Relaxed surfaces of La4O4SeS2 (Amm2)

Miller indices refer to the conventional cell with roughly a = 8.6 Å, b = 4.1 Å, c = 13.0 Å. A slab's termination, or an adsorbate's site, needn't be the most stable one. Unless it was free, the lattice is the bulk crystal's, which may come from another functional.

A (100) slab (16 La, 16 O, 8 S and 4 Se atoms), relaxed in r2SCAN+rVV10:
44
Lattice="4.0569 0 0 0 12.9529 0 0 0 32.6214" pbc="T T F"
La 0 0.108 7.998
O 2.028 1.295 8.038
Se 2.028 10.761 8.104
La 0 8.946 9.822
O 2.028 7.811 9.94
O 0 1.134 10.055
La 2.028 2.372 10.089
S 0 4.646 10.629
S 2.028 10.976 11.098
La 2.028 6.659 11.912
O 0 7.943 12.043
O 2.028 1.311 12.145
La 0 12.935 12.178
S 0 4.367 12.768
S 2.028 10.969 13.313
O 2.028 7.53 14.183
O 0 1.029 14.268
La 2.028 2.338 14.301
La 0 8.827 14.264
Se 0 3.978 16.096
O 2.028 1.087 16.34
La 2.028 6.394 16.26
O 0 7.563 16.282
La 0 12.871 16.361
Se 2.028 10.455 16.526
La 0 8.815 18.321
O 0 1.053 18.439
La 2.028 2.351 18.357
O 2.028 7.506 18.354
S 0 4.492 19.309
S 2.028 10.844 19.854
La 2.028 6.459 20.443
O 0 7.787 20.476
O 2.028 1.466 20.579
La 0 0.183 20.709
S 0 4.5 21.523
S 2.028 11.123 21.992
La 0 8.848 22.532
O 2.028 7.611 22.566
O 0 1.335 22.682
La 2.028 2.47 22.799
Se 0 4.285 24.517
La 2.028 6.584 24.623
O 0 7.772 24.583

A (100) slab (24 La, 24 O, 12 S and 6 Se atoms), relaxed in r2SCAN+rVV10 with the first 28 atoms held:
66
Lattice="4.0569 0 0 0 12.9529 0 0 0 41.1121" pbc="T T F"
O 2.028 1.145 16.311
Se 0 4.019 16.311
La 2.028 6.46 16.311
O 0 7.621 16.311
Se 2.028 10.495 16.311
La 0 12.936 16.311
La 2.028 2.415 18.341
La 0 8.892 18.341
O 0 1.114 18.399
O 2.028 7.591 18.399
S 0 4.536 19.474
S 2.028 11.012 19.474
La 0 0.131 20.556
O 2.028 1.447 20.556
La 2.028 6.607 20.556
O 0 7.924 20.556
S 0 4.536 21.638
S 2.028 11.012 21.638
O 0 1.114 22.713
O 2.028 7.591 22.713
La 2.028 2.415 22.771
La 0 8.892 22.771
O 2.028 1.145 24.801
Se 0 4.019 24.801
La 2.028 6.46 24.801
O 0 7.621 24.801
Se 2.028 10.495 24.801
La 0 12.936 24.801
La 0 0.105 7.985
O 2.028 1.305 8.022
Se 2.028 10.766 7.998
La 0 9 9.795
O 2.028 7.864 9.932
O 0 1.178 10.038
La 2.028 2.401 10.052
S 0 4.663 10.739
S 2.028 11.073 11.005
La 2.028 6.734 11.924
O 0 8.009 12.032
O 2.028 1.402 12.143
La 0 0.053 12.164
S 0 4.47 12.875
S 2.028 11.012 13.213
O 2.028 7.562 14.199
O 0 1.134 14.252
La 2.028 2.429 14.304
La 0 8.88 14.27
La 2.028 2.403 26.842
La 0 8.905 26.808
O 0 1.086 26.913
O 2.028 7.61 26.86
S 0 4.536 27.899
S 2.028 10.946 28.237
La 2.028 6.53 28.948
O 0 7.878 28.97
O 2.028 1.533 29.08
La 0 0.257 29.188
S 0 4.597 30.107
S 2.028 11.14 30.373
O 2.028 7.654 31.074
La 0 8.877 31.06
O 0 1.388 31.181
La 2.028 2.524 31.317
Se 0 4.29 33.114
La 2.028 6.582 33.127
O 0 7.782 33.09
